Relaxed structures from a DFT study of an O vacancy near the interface of amorphous Al2O3 on amorphous InGaZnO4

They can include metastable forms and reference structures, such as a clean host or a free molecule. Learned potentials proposed many of the starting structures, and made any amorphous part.

A periodic cell (Al104Ga40In40O315Zn40, charge +1, net moment 1 μB), relaxed in HSE06:
539
Lattice="11 11 0 -11 11 0 0 0 25.6374" pbc="T T T"
O 0.216 20.826 0.134
O -3.376 9.46 0.208
O 7.484 9.48 0.193
O 0.283 9.877 0.204
Ga -2.598 14.825 0.164
Ga -2.674 3.735 0.314
In 2.603 3.933 0.484
In 2.651 14.94 0.512
O -5.261 7.2 0.616
O 5.703 7.156 0.621
Zn -4.081 11.184 0.718
Zn 6.864 11.234 0.655
Zn -7.478 11.518 0.672
Zn 3.533 11.538 0.68
O 1.356 18.701 0.884
In -7.356 7.542 1.037
O -1.906 16.415 0.974
Ga -5.282 5.311 1.072
O -2.026 5.311 1.096
In 3.583 7.496 1.073
O 1.394 7.681 1.12
In -1.559 9.053 1.052
Ga -5.31 16.274 1.071
In -1.702 19.994 1.052
In -0.04 6.097 1.157
O -5.224 14.187 1.159
O 5.827 14.227 1.18
O 3.841 5.374 1.292
O 3.862 16.433 1.274
In 0.08 17.082 1.254
Zn -0.039 13.864 1.531
O -1.871 2.657 1.604
Zn 0.043 2.822 1.614
O -7.729 9.77 1.581
O 3.345 9.782 1.566
O -7.995 13.171 1.628
O -1.966 13.79 1.561
O 0.365 0.852 1.683
O 0.33 11.94 1.674
O 3.047 13.205 1.65
Zn -9.618 9.639 1.801
Zn 1.467 9.633 1.805
O 0.927 4.439 2.183
O 0.936 15.38 2.23
O -5.241 11.26 2.318
O 5.774 11.289 2.321
O -1.328 7.517 2.521
O 8.774 10.508 2.477
O -2.211 10.558 2.465
Ga -5.185 13.086 2.56
Ga 5.821 13.105 2.575
O -1.361 18.481 2.557
O -4.586 16.543 2.837
Zn -2.537 16.755 2.844
O -4.615 5.571 2.863
Zn -2.549 5.795 2.955
O -6.69 7.709 3.051
O 4.317 7.678 3.074
Ga 10.335 11.24 3.073
Ga -0.637 11.279 3.071
Ga -8.15 13.006 3.441
Zn -2.123 2.84 3.511
O 0.411 9.716 3.471
In -6.746 9.869 3.464
In 4.276 9.862 3.452
Ga 2.861 13.014 3.453
Zn -2.15 13.864 3.484
O 0.393 20.679 3.48
O 1.076 17.697 3.55
O 1.089 6.698 3.7
O -3.812 13.007 3.773
O 7.19 13.023 3.799
Ga -0.228 7.959 3.944
O -6.394 13.643 3.872
O 4.615 13.66 3.892
Ga 1.368 4.856 3.962
Zn -5.984 15.663 3.969
Zn 5.017 15.67 3.999
Ga 1.372 15.848 3.979
Ga -0.26 18.931 3.964
In -3.616 10.891 4.14
In 7.383 10.893 4.149
O -8.111 11.327 4.12
O 2.898 11.323 4.093
O -1.712 15.559 4.231
Zn 2.886 18.102 4.223
O -1.689 4.53 4.269
Zn 2.909 7.094 4.279
In -4.975 7.33 4.292
In 6.03 7.323 4.306
O 1.64 2.988 4.365
O -4.984 9.385 4.411
O 6.026 9.38 4.407
O 1.701 13.993 4.44
O -0.876 1.42 4.461
O -0.877 12.461 4.457
O 3.228 5.154 4.553
O 3.222 16.188 4.554
O -3.096 6.891 5.003
Zn -9.407 10.153 5.026
Zn 1.614 10.168 5.027
O -8.048 8.796 5.109
O 2.976 8.819 5.121
O -3.122 17.918 5.078
O -2.24 10.066 5.495
O 8.762 10.058 5.514
Ga -5.315 13.397 5.514
Ga 5.691 13.39 5.528
O -4.819 15.185 5.505
O 6.181 15.185 5.536
Zn 0.131 2.962 5.677
O -0.361 8.111 5.734
Zn 0.129 13.963 5.684
O -0.349 19.083 5.746
O 0.872 4.913 5.882
O -4.428 11.877 5.931
O 6.572 11.867 5.944
O 0.859 15.933 5.859
In -2.753 16.009 5.942
In -2.744 4.993 5.962
O -5.938 6.834 6.117
O 5.032 6.832 6.125
In 2.793 4.037 6.379
In 2.786 15.023 6.371
In -1.228 11.549 6.469
In 9.774 11.54 6.489
In -2.333 8.223 6.566
O -6.873 13.316 6.585
O 4.123 13.304 6.594
In -2.329 19.23 6.61
Zn 0.294 6.546 6.72
O -10.172 10.732 6.722
O 0.83 10.745 6.722
Zn 0.287 17.532 6.765
In -7.138 8.285 6.922
In 3.868 8.309 6.939
O -1.276 2.6 7.016
O -1.285 13.606 7.011
Zn -8.27 11.936 7.112
Zn 2.709 11.945 7.15
O 1.49 2.539 7.192
O 1.473 13.557 7.216
O -6.852 10.383 7.278
O 4.145 10.401 7.311
Zn -5.361 5.398 7.391
O -1.595 6.307 7.363
Zn -5.368 16.411 7.397
O -1.591 17.296 7.387
O 1.733 7.71 7.618
O 1.739 18.696 7.619
In -4.628 10.813 7.659
In 6.371 10.823 7.687
O -3.561 4.441 7.794
O -3.93 8.813 7.799
O 7.061 8.822 7.832
O -3.578 15.444 7.771
Ga 0.825 9.324 7.929
Ga 0.825 20.31 7.925
O 3.994 4.491 8.002
O 3.993 15.493 7.988
O -2.56 11.427 8.131
O 8.446 11.425 8.156
In -2.921 13.559 8.485
In 8.094 13.561 8.511
Ga -6.588 13.72 8.566
Ga 4.415 13.721 8.559
O -0.866 20.046 8.637
O -0.863 9.069 8.656
O -4.919 12.889 8.65
O 6.086 12.894 8.651
In 0.257 3.021 8.824
In 0.241 14.025 8.85
Zn -2.425 5.518 9.014
O -6.797 8.327 9.016
O 4.196 8.336 9.036
Zn -2.456 16.509 9.015
O -7.66 12.162 9.107
O 3.328 12.181 9.139
Ga -7.109 10.221 9.172
Ga 3.884 10.232 9.203
O -5.082 6.117 9.28
O 5.914 6.114 9.292
O -9.018 9.771 9.352
O 1.974 9.783 9.364
O -0.024 1.09 9.549
O -1.546 3.794 9.629
Zn 2.258 7.604 9.587
In -4.699 8.143 9.636
O -0.027 12.096 9.57
O -1.585 14.777 9.626
Zn 2.268 18.61 9.586
In 6.29 8.144 9.66
O -5.294 10.379 9.766
O 5.695 10.396 9.8
O 1.676 3.902 10.025
In -1.629 10.912 9.957
In 9.37 10.934 9.997
O 1.686 14.913 10.014
Zn -9.32 11.515 10.148
Ga -1.012 18.901 10.146
O -2.665 7.063 10.225
Ga -1.007 7.914 10.159
Zn 1.665 11.508 10.194
O -2.668 18.05 10.233
Ga 4.701 5.298 10.39
O 0.491 6.931 10.399
O -6.485 14.439 10.38
O 4.53 14.445 10.369
Ga 4.714 16.301 10.384
O 0.499 17.937 10.402
Zn -4.861 12.224 10.55
Zn 6.141 12.255 10.561
O -2.91 12.47 10.59
O 8.094 12.513 10.59
O 3.22 6.438 10.78
O 3.228 17.438 10.774
Ga 2.868 3.03 11.207
Ga 2.882 14.027 11.181
O -1.243 9.385 11.316
O -1.253 20.371 11.306
In 1.198 5.335 11.611
In 1.235 16.351 11.601
In -1.796 2.852 11.737
O -8.813 12.418 11.725
In -1.841 13.827 11.73
O 2.174 12.445 11.753
O -7.611 9.363 11.871
O 3.377 9.383 11.876
O -5.548 5.943 12.039
O 5.444 5.938 12.046
Zn -3.445 6.275 11.976
Ga -6.763 7.527 11.996
Ga 4.218 7.529 12.001
O -5.099 8.496 11.959
O 5.887 8.49 11.959
Zn -3.459 17.266 11.979
O -5.722 12.215 12.248
O 5.254 12.23 12.245
O -0.085 14.73 12.177
O -0.046 3.701 12.261
O -2.885 4.515 12.395
Zn -6.004 10.334 12.436
Zn 4.997 10.342 12.417
O -2.878 15.516 12.424
O 2.85 4.275 12.526
O 2.857 15.267 12.506
O -0.87 1.095 12.793
O -0.843 12.157 12.853
Ga 0.952 1.264 13.071
Ga -1.199 8.944 13.114
Ga 0.979 12.324 13.135
Ga -1.208 19.925 13.103
O -2.691 7.757 13.213
O -2.71 18.752 13.216
Ga -8.717 9.104 13.343
O 0.557 8.302 13.447
Ga 2.293 9.144 13.371
Zn 4.35 15.913 13.449
O 0.543 19.255 13.424
Zn 4.364 4.901 13.458
O 3.276 7.379 13.542
O 3.268 18.343 13.524
O 0.598 5.625 13.649
Ga -5.045 13.038 13.707
Ga 5.93 13.048 13.706
O 0.634 16.581 13.68
Ga -4.3 8.438 13.767
Ga 6.68 8.433 13.774
O -3.193 13.201 13.82
O 7.781 13.184 13.791
O -9.481 10.736 13.927
Al -0.023 14.998 13.923
Al 0.076 4.001 14.049
O 1.549 10.791 13.967
O -5.122 14.836 14.043
O 5.875 14.852 14.032
Al -3.237 4.055 14.06
O -4.735 10.188 14.084
O 6.233 10.181 14.083
Al -3.243 15.069 14.092
O 1.032 2.541 14.335
O 0.999 13.651 14.385
O -1.511 9.943 14.601
O 9.485 9.929 14.589
Al 0.664 6.989 14.66
Al 0.664 17.968 14.661
O -1.541 3.812 14.835
In -1.683 12.072 14.828
In 9.3 12.063 14.788
O -1.529 14.895 14.876
O -3.513 5.575 15.038
O -7.891 9.223 15.115
O 3.102 9.242 15.149
O -3.541 16.585 15.067
O -5.246 7.602 15.217
O 5.752 7.614 15.248
Al -7.343 7.503 15.334
O 4.139 5.703 15.369
Al 3.649 7.514 15.351
O -5.658 12.45 15.39
O 5.302 12.453 15.384
O 4.139 16.698 15.368
O -0.786 7.244 15.611
O -0.793 18.224 15.594
Al -9.06 10.425 15.667
Al 1.947 10.457 15.708
Al -4.789 10.933 15.682
Al 6.172 10.933 15.678
Al -5.154 5.67 15.818
O 1.983 6.772 15.764
O 1.984 17.771 15.768
O 3.096 3.403 15.851
O 3.056 14.418 15.888
Al -5.168 16.691 15.868
Al -1.168 19.957 16.035
Al 1.429 2.525 16.083
O 0.688 4.265 16.108
Al 2.467 5.048 16.1
Al -2.346 6.49 16.053
Al -1.166 8.976 16.056
Al -2.342 17.474 16.063
O 7.816 11.311 16.216
Al 1.368 13.557 16.154
Al 2.48 16.067 16.152
O -3.156 11.312 16.251
O -8.755 11.989 16.311
O 2.213 12.031 16.349
O -2.803 8.242 16.365
O 8.206 8.23 16.388
O 0.453 9.686 16.407
Al -6.382 13.76 16.428
Al 4.587 13.763 16.432
O 0.458 20.644 16.387
O -0.457 1.87 16.454
O -0.486 12.912 16.46
O 0.686 15.287 16.454
Al -1.155 3.577 16.651
Al -1.164 14.608 16.731
O -5.445 9.752 16.797
O 5.531 9.755 16.813
O -5.242 15.103 16.819
O 5.76 15.088 16.779
Al -4.483 8.204 16.925
Al 6.521 8.221 16.943
O -2.053 5.141 17.19
O 8.095 13.804 17.226
O -2.077 16.16 17.233
O -7.015 7.679 17.291
O 3.956 7.673 17.306
O -2.923 13.815 17.262
O -4.33 6.377 17.354
O -4.356 17.394 17.408
Al -3.698 4.313 17.61
O -8.277 10.146 17.693
O 2.711 10.184 17.712
Al -3.697 15.332 17.659
Al -6.796 9.327 17.829
Al 4.174 9.322 17.846
Al -3.084 12.163 17.796
Al 7.901 12.154 17.765
O 2.536 5.209 17.87
O -6.708 12.905 17.926
O 4.285 12.938 17.946
O 2.587 16.246 17.911
O 1.552 2.571 18.059
Al 0.97 9.595 18.119
Al -8.37 12.034 18.141
Al 0.977 20.562 18.097
Al 2.621 12.071 18.18
O 1.51 13.556 18.153
Al 2.728 6.877 18.335
Al 2.767 17.908 18.348
O -0.667 3.509 18.485
Al 1.124 15.344 18.537
Al -0.108 1.786 18.609
Al 1.159 4.297 18.625
O 1.379 7.956 18.577
O -0.809 9.087 18.585
O 6.485 11.549 18.645
O -0.745 14.506 18.627
O 1.378 18.933 18.59
O -0.799 20.082 18.609
O -4.252 8.476 18.709
O 6.748 8.511 18.723
O -4.503 11.531 18.666
O 9.331 11.806 18.733
O -10.124 11.202 18.816
O -1.673 11.828 18.797
Al -0.113 12.817 18.775
O 0.133 5.743 18.888
O 0.846 11.204 18.906
O 0.087 16.742 18.972
Al -3.774 6.762 19.128
Al -1.527 5.038 19.198
Al -3.792 17.808 19.167
O -3.515 4.728 19.319
O -2.043 6.821 19.326
Al -0.297 7.429 19.278
Al -0.307 18.435 19.327
O -3.521 15.724 19.386
Al -1.548 16.053 19.369
O -2.069 17.837 19.421
Al -5.903 12.472 19.458
Al 5.116 12.518 19.476
O -6.42 9.359 19.608
O 4.545 9.355 19.63
Al -1.495 10.303 19.665
Al 9.478 10.312 19.654
Al -4.594 9.955 19.774
Al 6.374 9.986 19.775
O 3.467 6.732 19.943
O -7.638 11.837 19.894
O 3.339 11.893 19.904
O 3.507 17.775 19.947
O 1.882 4.232 20.34
O -5.02 6.373 20.337
O 1.895 15.271 20.307
O 0.457 1.918 20.421
O 5.953 6.396 20.365
O -5.051 13.802 20.422
O -2.989 10.158 20.505
O 7.985 10.206 20.5
O 5.997 13.802 20.453
O 0.439 12.918 20.562
Al -6.109 7.762 20.688
Al 4.842 7.775 20.729
Al -10.026 11.212 20.692
O -8.96 9.758 20.831
Al 0.97 11.191 20.783
Al -4.878 15.633 20.773
Al 6.174 15.616 20.781
O -1.212 4.691 20.927
O 2.07 9.752 20.873
Al 3.752 10.481 20.95
O -5.396 11.332 20.91
O 5.567 11.358 20.881
Al 2.955 5.461 21.045
O 0.121 7.451 21.003
Al -7.252 10.391 20.965
Al 2.975 16.483 21.017
O 0.115 18.498 21.047
O -0.56 10.351 21.111
O -0.562 21.403 21.081
O -1.305 15.826 21.181
O -4.767 8.757 21.43
O 6.198 8.796 21.448
Al 1.304 2.985 21.464
Al 1.34 14.072 21.47
O 4.38 4.554 21.635
O 4.386 15.567 21.623
Al -4.459 12.675 21.729
Al 1.682 19.19 21.738
Al 0.075 5.753 21.79
Al 1.675 8.142 21.765
Al 6.595 12.675 21.816
O -7.313 8.375 21.945
O 3.613 8.217 22.002
Al 0.127 16.864 21.98
Al -3.37 9.536 22.105
Al 7.556 9.674 22.115
O 1.936 17.37 22.136
O 1.837 6.25 22.151
O -2.779 13.207 22.237
O 8.268 13.34 22.25
O -3.788 4.841 22.294
O -3.868 15.766 22.316
Al -2.101 4.187 22.381
Al -2.266 14.948 22.372
O -9.992 11.496 22.509
O -8.305 13.448 22.503
O 2.693 13.444 22.497
O 0.434 3.94 22.629
O 0.993 11.395 22.6
O 0.58 15.108 22.653
O -7.123 10.934 22.764
O 3.852 10.937 22.759
Al -0.38 10.153 22.877
Al -6.845 14.337 22.904
Al 4.143 14.367 22.902
Al -0.384 21.299 22.853
O -1.927 8.985 22.957
O 9.043 9.175 22.981
O 6.967 11.127 23.012
O -1.189 5.887 23.08
O -3.899 11.056 23.061
O -5.408 13.296 23.11
O 5.614 13.411 23.123
O 0.769 8.778 23.274
Al -8.527 11.847 23.301
Al 2.458 11.859 23.323
O 0.796 19.91 23.275
O -5.918 6.476 23.531
Al -6.721 7.977 23.537
O -0.714 17.339 23.469
O 5.048 6.437 23.609
Al 4.137 7.888 23.624
Al -4.398 5.737 23.698
Al 5.329 10.836 23.731
Al -5.626 10.867 23.716
Al -4.422 16.721 23.712
Al -1.773 18.607 23.724
Al -1.684 7.401 23.76
Al -2.592 12.229 23.762
Al 8.686 12.732 23.87
O -1.097 11.369 24.144
O -1.713 14.831 24.093
O -3.417 18.162 24.125
O -1.675 3.521 24.215
O -3.376 7.116 24.197
O 5.337 9.121 24.214
O -5.501 9.152 24.168
O 9.992 11.548 24.158
Al 0.115 3.886 24.322
Al 0.078 15 24.305
O -7.966 8.198 24.728
O -6.912 14.451 24.665
O 4.075 14.489 24.671
O 2.836 8.009 24.767
O -8.885 11.408 24.94
Al 1.34 19.62 24.927
Al 1.053 8.344 25.011
O 2.122 11.591 24.988
Al -5.278 13.601 25.04
Al 5.72 13.66 25.015
O -4.305 4.6 25.1
O -3.497 12.906 25.128
O -4.285 15.604 25.121
O 1.008 5.085 25.223
O -0.718 7.617 25.231
Al -4.378 8.209 25.165
Al 6.518 8.2 25.155
O -5.814 11.778 25.232
O 5.172 11.824 25.209
O 7.497 12.96 25.187
O 0.367 13.524 25.23
O 0.612 2.516 25.314
O 1.071 16.047 25.307
Al 0.376 11.721 25.439
Al 0.401 0.7 25.46
